Relaxed structures from a DFT study of CH4 adsorbed on amorphous Al2O3 with 7.2 OH per nm²

They can include metastable forms and reference structures, such as a clean host or a free molecule. Learned potentials proposed many of the starting structures, and made any amorphous part.

A slab (Al36CH18O61), relaxed in r2SCAN+rVV10 with the first 52 atoms held:
116
Lattice="10.3634 0 0 -0.0736 10.699 0 0 0 29" pbc="T T F"
H 0.559 4.656 5
H 9.607 0.713 5.199
H 5.632 10.403 5.731
O 0.467 5.129 5.829
O 9.748 10.666 5.761
H 9.216 6.821 6.071
O 5.081 10.394 6.52
H 5.85 3.325 6.611
H 1.074 0.032 6.696
O 8.667 6.339 6.703
O 9.895 2.857 6.856
O 7.309 9.059 6.923
O 7.394 1.112 7.008
O 5.21 2.731 7.013
O 2.407 3.369 7.13
Al 9.449 4.684 7.081
Al 1.776 5.05 7.104
O 2.843 6.349 7.106
Al 8.641 10.293 7.097
O 1.708 0.529 7.281
Al 1.059 2.227 7.485
Al 5.694 1.061 7.626
O 7.882 4.029 7.639
O 9.609 8.793 7.656
Al 8.473 2.212 7.85
Al 5.698 9.097 7.78
Al 8.071 7.673 7.858
O 3.776 9.044 8.201
Al 3.864 3.176 8.336
O 0.419 4.942 8.326
O 9.387 0.712 8.424
Al 3.141 7.388 8.432
O 4.031 1.361 8.509
O 6.329 7.542 8.528
Al 2.936 10.63 8.5
O 5.972 10.427 8.972
Al 6.879 4.149 9.114
O 0.801 2.328 9.245
O 5.134 4.168 9.174
Al 10.305 8.272 9.16
O 1.593 7.613 9.329
O 9.011 7.104 9.36
O 7.605 2.534 9.503
O 2.728 4.054 9.619
Al 0.226 0.58 9.739
O 4.096 6.629 9.674
Al 0.954 4.024 9.782
O 1.936 10.629 9.955
O 7.274 5.504 10.122
Al 5.875 6.843 10.183
O 9.971 9.604 10.252
Al 4.009 4.947 10.604
Al 5.888 10.123 10.643
Al 8.891 5.934 10.704
O 10.053 4.546 10.953
Al 8.018 1.817 11.087
Al 1.989 7.267 11.082
O 9.746 1.328 11.211
O 6.372 8.449 11.193
O 4.388 10.534 11.502
O 6.89 0.554 11.576
O 2.476 5.648 11.568
O 5.234 5.972 11.619
O 0.267 7.422 11.663
Al 2.552 10.395 11.688
O 4.514 3.567 11.767
Al 10.093 9.124 11.897
O 2.736 8.532 12.063
O 7.641 3.123 12.181
O 2.307 1.427 12.324
O 8.609 5.926 12.516
O 0.878 10.224 12.533
Al 0.398 1.203 12.713
Al 3.494 2.587 12.831
Al 6.016 3.332 12.777
Al 9.663 4.357 12.81
Al 7.063 8.503 12.873
Al 5.342 0.232 13.046
O 8.813 8.62 12.961
O 0.298 2.912 13.348
Al 2.266 5.351 13.311
Al 5.132 6.137 13.323
O 5.073 1.911 13.496
O 0.546 5.506 13.531
Al 9.96 7.035 13.456
H 1.244 3.249 13.659
O 2.622 3.735 13.799
O 6.488 7.146 13.811
O 6.617 9.989 13.787
O 9.398 0.917 13.926
O 6.048 4.712 13.906
O 3.494 6.562 13.878
Al 2.85 8.329 13.932
O 3.882 9.987 13.909
Al 7.639 5.628 14.118
O 0.988 8.038 14.173
O 8.655 4.135 14.35
Al 8.042 10.65 14.655
Al 9.17 2.509 14.865
O 8.868 6.746 14.939
H 3.891 10.053 14.881
H 0.849 8.334 15.081
H 8.584 7.589 15.349
O 7.61 1.559 15.364
O 3.014 8.599 15.693
O 8.474 9.415 15.797
H 6.999 1.775 16.068
O 10.105 2.471 16.303
H 3.08 7.848 16.28
H 0.342 3.183 16.521
H 6.356 6.443 16.497
H 8.978 9.666 16.573
H 7.402 5.002 16.736
H 5.626 4.847 16.793
C 6.471 5.494 17.023
H 6.509 5.696 18.091

A slab (Al36CH18O61), relaxed in r2SCAN+rVV10 with the first 52 atoms held:
116
Lattice="10.3634 0 0 -0.0736 10.699 0 0 0 29" pbc="T T F"
H 0.559 4.656 5
H 9.607 0.713 5.199
H 5.632 10.403 5.731
O 0.467 5.129 5.829
O 9.748 10.666 5.761
H 9.216 6.821 6.071
O 5.081 10.394 6.52
H 5.85 3.325 6.611
H 1.074 0.032 6.696
O 8.667 6.339 6.703
O 9.895 2.857 6.856
O 7.309 9.059 6.923
O 7.394 1.112 7.008
O 5.21 2.731 7.013
O 2.407 3.369 7.13
Al 9.449 4.684 7.081
Al 1.776 5.05 7.104
O 2.843 6.349 7.106
Al 8.641 10.293 7.097
O 1.708 0.529 7.281
Al 1.059 2.227 7.485
Al 5.694 1.061 7.626
O 7.882 4.029 7.639
O 9.609 8.793 7.656
Al 8.473 2.212 7.85
Al 5.698 9.097 7.78
Al 8.071 7.673 7.858
O 3.776 9.044 8.201
Al 3.864 3.176 8.336
O 0.419 4.942 8.326
O 9.387 0.712 8.424
Al 3.141 7.388 8.432
O 4.031 1.361 8.509
O 6.329 7.542 8.528
Al 2.936 10.63 8.5
O 5.972 10.427 8.972
Al 6.879 4.149 9.114
O 0.801 2.328 9.245
O 5.134 4.168 9.174
Al 10.305 8.272 9.16
O 1.593 7.613 9.329
O 9.011 7.104 9.36
O 7.605 2.534 9.503
O 2.728 4.054 9.619
Al 0.226 0.58 9.739
O 4.096 6.629 9.674
Al 0.954 4.024 9.782
O 1.936 10.629 9.955
O 7.274 5.504 10.122
Al 5.875 6.843 10.183
O 9.971 9.604 10.252
Al 4.009 4.947 10.604
Al 5.887 10.124 10.643
Al 8.891 5.933 10.699
O 10.052 4.544 10.95
Al 8.016 1.818 11.088
Al 1.988 7.267 11.083
O 9.745 1.329 11.21
O 6.371 8.45 11.192
O 4.388 10.534 11.502
O 6.89 0.554 11.576
O 2.476 5.649 11.569
O 5.235 5.971 11.62
O 0.266 7.422 11.662
Al 2.551 10.396 11.689
O 4.513 3.569 11.771
Al 10.093 9.124 11.897
O 2.733 8.533 12.064
O 7.636 3.126 12.181
O 2.307 1.426 12.324
O 8.608 5.925 12.509
O 0.877 10.223 12.534
Al 0.397 1.204 12.712
Al 3.492 2.587 12.833
Al 6.013 3.332 12.782
Al 9.665 4.354 12.805
Al 7.061 8.505 12.873
Al 5.341 0.232 13.048
O 8.813 8.616 12.96
O 0.3 2.912 13.343
Al 2.263 5.353 13.314
Al 5.129 6.139 13.325
O 5.071 1.911 13.498
O 0.542 5.506 13.525
Al 9.956 7.035 13.454
H 1.245 3.249 13.658
O 2.62 3.736 13.8
O 6.489 7.144 13.807
O 6.618 9.991 13.787
O 9.394 0.92 13.92
O 6.046 4.713 13.918
O 3.492 6.564 13.878
Al 2.846 8.332 13.933
O 3.883 9.987 13.909
Al 7.641 5.626 14.094
O 0.983 8.034 14.174
O 8.655 4.135 14.346
Al 8.043 10.65 14.656
Al 9.173 2.509 14.865
O 8.856 6.737 14.94
H 3.89 10.053 14.882
H 0.85 8.321 15.086
H 8.574 7.583 15.347
O 7.613 1.557 15.37
O 3.007 8.604 15.692
O 8.485 9.412 15.79
H 7.016 1.766 16.087
H 0.577 5.514 16.24
O 10.125 2.463 16.29
H 3.051 7.849 16.277
H 0.347 3.184 16.517
H 2.342 5.387 16.467
H 8.984 9.661 16.57
C 1.393 5.6 16.958
H 1.403 6.61 17.366
H 1.249 4.897 17.777

A slab (Al36CH18O61), relaxed in r2SCAN+rVV10 with the first 52 atoms held:
116
Lattice="10.3634 0 0 -0.0736 10.699 0 0 0 29" pbc="T T F"
H 0.559 4.656 5
H 9.607 0.713 5.199
H 5.632 10.403 5.731
O 0.467 5.129 5.829
O 9.748 10.666 5.761
H 9.216 6.821 6.071
O 5.081 10.394 6.52
H 5.85 3.325 6.611
H 1.074 0.032 6.696
O 8.667 6.339 6.703
O 9.895 2.857 6.856
O 7.309 9.059 6.923
O 7.394 1.112 7.008
O 5.21 2.731 7.013
O 2.407 3.369 7.13
Al 9.449 4.684 7.081
Al 1.776 5.05 7.104
O 2.843 6.349 7.106
Al 8.641 10.293 7.097
O 1.708 0.529 7.281
Al 1.059 2.227 7.485
Al 5.694 1.061 7.626
O 7.882 4.029 7.639
O 9.609 8.793 7.656
Al 8.473 2.212 7.85
Al 5.698 9.097 7.78
Al 8.071 7.673 7.858
O 3.776 9.044 8.201
Al 3.864 3.176 8.336
O 0.419 4.942 8.326
O 9.387 0.712 8.424
Al 3.141 7.388 8.432
O 4.031 1.361 8.509
O 6.329 7.542 8.528
Al 2.936 10.63 8.5
O 5.972 10.427 8.972
Al 6.879 4.149 9.114
O 0.801 2.328 9.245
O 5.134 4.168 9.174
Al 10.305 8.272 9.16
O 1.593 7.613 9.329
O 9.011 7.104 9.36
O 7.605 2.534 9.503
O 2.728 4.054 9.619
Al 0.226 0.58 9.739
O 4.096 6.629 9.674
Al 0.954 4.024 9.782
O 1.936 10.629 9.955
O 7.274 5.504 10.122
Al 5.875 6.843 10.183
O 9.971 9.604 10.252
Al 4.009 4.947 10.604
Al 5.887 10.124 10.643
Al 8.892 5.933 10.699
O 10.052 4.544 10.95
Al 8.016 1.818 11.088
Al 1.988 7.267 11.083
O 9.745 1.329 11.21
O 6.371 8.45 11.192
O 4.388 10.534 11.502
O 6.89 0.554 11.576
O 2.476 5.649 11.569
O 5.235 5.971 11.62
O 0.266 7.422 11.662
Al 2.551 10.396 11.689
O 4.513 3.569 11.771
Al 10.093 9.124 11.897
O 2.733 8.533 12.064
O 7.636 3.126 12.181
O 2.307 1.426 12.324
O 8.608 5.925 12.509
O 0.877 10.223 12.534
Al 0.397 1.203 12.712
Al 3.492 2.587 12.832
Al 6.013 3.332 12.782
Al 9.665 4.354 12.805
Al 7.061 8.505 12.873
Al 5.341 0.232 13.048
O 8.813 8.615 12.96
O 0.3 2.912 13.343
Al 2.263 5.353 13.314
Al 5.129 6.139 13.325
O 5.071 1.911 13.498
O 0.542 5.506 13.525
Al 9.956 7.035 13.454
H 1.245 3.25 13.658
O 2.62 3.736 13.8
O 6.489 7.144 13.807
O 6.619 9.991 13.787
O 9.394 0.919 13.92
O 6.046 4.713 13.918
O 3.492 6.564 13.878
Al 2.846 8.332 13.933
O 3.883 9.986 13.91
Al 7.641 5.626 14.094
O 0.983 8.033 14.174
O 8.655 4.135 14.346
Al 8.044 10.65 14.656
Al 9.173 2.509 14.865
O 8.856 6.737 14.94
H 3.89 10.052 14.882
H 0.849 8.322 15.086
H 8.574 7.583 15.346
O 7.614 1.557 15.37
O 3.006 8.605 15.691
O 8.485 9.412 15.79
H 7.016 1.766 16.087
H 0.595 5.517 16.238
O 10.126 2.463 16.29
H 3.047 7.85 16.277
H 0.349 3.183 16.516
H 2.36 5.399 16.47
H 8.984 9.661 16.57
C 1.407 5.601 16.959
H 1.409 6.607 17.378
H 1.265 4.888 17.771

A slab (Al36CH18O61), relaxed in r2SCAN+rVV10 with the first 52 atoms held:
116
Lattice="10.3634 0 0 -0.0736 10.699 0 0 0 29" pbc="T T F"
H 0.559 4.656 5
H 9.607 0.713 5.199
H 5.632 10.403 5.731
O 0.467 5.129 5.829
O 9.748 10.666 5.761
H 9.216 6.821 6.071
O 5.081 10.394 6.52
H 5.85 3.325 6.611
H 1.074 0.032 6.696
O 8.667 6.339 6.703
O 9.895 2.857 6.856
O 7.309 9.059 6.923
O 7.394 1.112 7.008
O 5.21 2.731 7.013
O 2.407 3.369 7.13
Al 9.449 4.684 7.081
Al 1.776 5.05 7.104
O 2.843 6.349 7.106
Al 8.641 10.293 7.097
O 1.708 0.529 7.281
Al 1.059 2.227 7.485
Al 5.694 1.061 7.626
O 7.882 4.029 7.639
O 9.609 8.793 7.656
Al 8.473 2.212 7.85
Al 5.698 9.097 7.78
Al 8.071 7.673 7.858
O 3.776 9.044 8.201
Al 3.864 3.176 8.336
O 0.419 4.942 8.326
O 9.387 0.712 8.424
Al 3.141 7.388 8.432
O 4.031 1.361 8.509
O 6.329 7.542 8.528
Al 2.936 10.63 8.5
O 5.972 10.427 8.972
Al 6.879 4.149 9.114
O 0.801 2.328 9.245
O 5.134 4.168 9.174
Al 10.305 8.272 9.16
O 1.593 7.613 9.329
O 9.011 7.104 9.36
O 7.605 2.534 9.503
O 2.728 4.054 9.619
Al 0.226 0.58 9.739
O 4.096 6.629 9.674
Al 0.954 4.024 9.782
O 1.936 10.629 9.955
O 7.274 5.504 10.122
Al 5.875 6.843 10.183
O 9.971 9.604 10.252
Al 4.009 4.947 10.604
Al 5.887 10.123 10.643
Al 8.891 5.934 10.704
O 10.053 4.546 10.953
Al 8.018 1.817 11.087
Al 1.989 7.267 11.082
O 9.746 1.328 11.211
O 6.372 8.449 11.193
O 4.388 10.534 11.502
O 6.89 0.554 11.576
O 2.476 5.648 11.568
O 5.234 5.973 11.619
O 0.267 7.422 11.663
Al 2.552 10.396 11.688
O 4.515 3.567 11.767
Al 10.093 9.124 11.897
O 2.735 8.532 12.063
O 7.642 3.123 12.182
O 2.307 1.427 12.324
O 8.609 5.926 12.516
O 0.878 10.224 12.534
Al 0.397 1.203 12.713
Al 3.494 2.587 12.83
Al 6.016 3.332 12.777
Al 9.663 4.357 12.81
Al 7.063 8.504 12.873
Al 5.342 0.232 13.046
O 8.813 8.62 12.961
O 0.298 2.912 13.348
Al 2.266 5.351 13.311
Al 5.132 6.137 13.323
O 5.073 1.911 13.496
O 0.546 5.506 13.531
Al 9.96 7.035 13.456
H 1.244 3.249 13.659
O 2.622 3.735 13.799
O 6.488 7.146 13.811
O 6.617 9.99 13.787
O 9.398 0.917 13.925
O 6.048 4.712 13.906
O 3.494 6.561 13.878
Al 2.85 8.329 13.932
O 3.883 9.986 13.909
Al 7.639 5.628 14.118
O 0.988 8.038 14.173
O 8.655 4.136 14.351
Al 8.041 10.65 14.655
Al 9.17 2.509 14.865
O 8.868 6.746 14.939
H 3.892 10.053 14.881
H 0.85 8.332 15.082
H 8.584 7.589 15.349
O 7.609 1.559 15.364
O 3.015 8.598 15.693
O 8.474 9.415 15.797
H 7.001 1.775 16.07
O 10.105 2.471 16.303
H 3.083 7.846 16.279
H 0.342 3.182 16.521
H 6.346 6.462 16.5
H 8.978 9.666 16.573
H 7.392 5.021 16.734
H 5.617 4.864 16.79
C 6.46 5.511 17.023
H 6.499 5.709 18.092

A slab (Al36H14O61), relaxed in r2SCAN+rVV10 with the first 52 atoms held:
111
Lattice="10.3634 0 0 -0.0736 10.699 0 0 0 29" pbc="T T F"
H 0.559 4.656 5
H 9.607 0.713 5.199
H 5.632 10.403 5.731
O 0.467 5.129 5.829
O 9.748 10.666 5.761
H 9.216 6.821 6.071
O 5.081 10.394 6.52
H 5.85 3.325 6.611
H 1.074 0.032 6.696
O 8.667 6.339 6.703
O 9.895 2.857 6.856
O 7.309 9.059 6.923
O 7.394 1.112 7.008
O 5.21 2.731 7.013
O 2.407 3.369 7.13
Al 9.449 4.684 7.081
Al 1.776 5.05 7.104
O 2.843 6.349 7.106
Al 8.641 10.293 7.097
O 1.708 0.529 7.281
Al 1.059 2.227 7.485
Al 5.694 1.061 7.626
O 7.882 4.029 7.639
O 9.609 8.793 7.656
Al 8.473 2.212 7.85
Al 5.698 9.097 7.78
Al 8.071 7.673 7.858
O 3.776 9.044 8.201
Al 3.864 3.176 8.336
O 0.419 4.942 8.326
O 9.387 0.712 8.424
Al 3.141 7.388 8.432
O 4.031 1.361 8.509
O 6.329 7.542 8.528
Al 2.936 10.63 8.5
O 5.972 10.427 8.972
Al 6.879 4.149 9.114
O 0.801 2.328 9.245
O 5.134 4.168 9.174
Al 10.305 8.272 9.16
O 1.593 7.613 9.329
O 9.011 7.104 9.36
O 7.605 2.534 9.503
O 2.728 4.054 9.619
Al 0.226 0.58 9.739
O 4.096 6.629 9.674
Al 0.954 4.024 9.782
O 1.936 10.629 9.955
O 7.274 5.504 10.122
Al 5.875 6.843 10.183
O 9.971 9.604 10.252
Al 4.009 4.947 10.604
Al 5.886 10.122 10.642
Al 8.892 5.934 10.7
O 10.055 4.546 10.953
Al 8.014 1.818 11.089
Al 1.988 7.268 11.083
O 9.743 1.33 11.21
O 6.371 8.449 11.192
O 4.387 10.534 11.501
O 6.888 0.553 11.577
O 2.476 5.65 11.569
O 5.234 5.972 11.621
O 0.266 7.421 11.663
Al 2.551 10.396 11.689
O 4.512 3.57 11.771
Al 10.093 9.123 11.897
O 2.733 8.533 12.064
O 7.63 3.124 12.179
O 2.306 1.427 12.322
O 8.611 5.926 12.511
O 0.877 10.225 12.533
Al 0.396 1.205 12.711
Al 3.491 2.587 12.832
Al 6.011 3.334 12.783
Al 9.672 4.359 12.809
Al 7.061 8.506 12.872
Al 5.343 0.233 13.044
O 8.813 8.617 12.961
O 0.302 2.914 13.343
Al 2.266 5.354 13.312
Al 5.128 6.141 13.325
O 5.069 1.912 13.497
O 0.546 5.511 13.534
Al 9.956 7.038 13.459
H 1.248 3.25 13.658
O 2.619 3.736 13.799
O 6.489 7.145 13.806
O 6.618 9.991 13.787
O 9.394 0.921 13.919
O 6.045 4.715 13.918
O 3.491 6.566 13.88
Al 2.845 8.334 13.934
O 3.882 9.988 13.907
Al 7.641 5.627 14.094
O 0.981 8.042 14.174
O 8.654 4.134 14.342
Al 8.043 10.652 14.655
Al 9.171 2.51 14.863
O 8.854 6.738 14.942
H 3.888 10.059 14.878
H 0.836 8.357 15.075
H 8.57 7.583 15.348
O 7.611 1.559 15.367
O 3.004 8.613 15.692
O 8.487 9.415 15.79
H 7.012 1.768 16.082
O 10.119 2.463 16.291
H 3.062 7.869 16.29
H 0.329 3.188 16.532
H 8.978 9.666 16.573
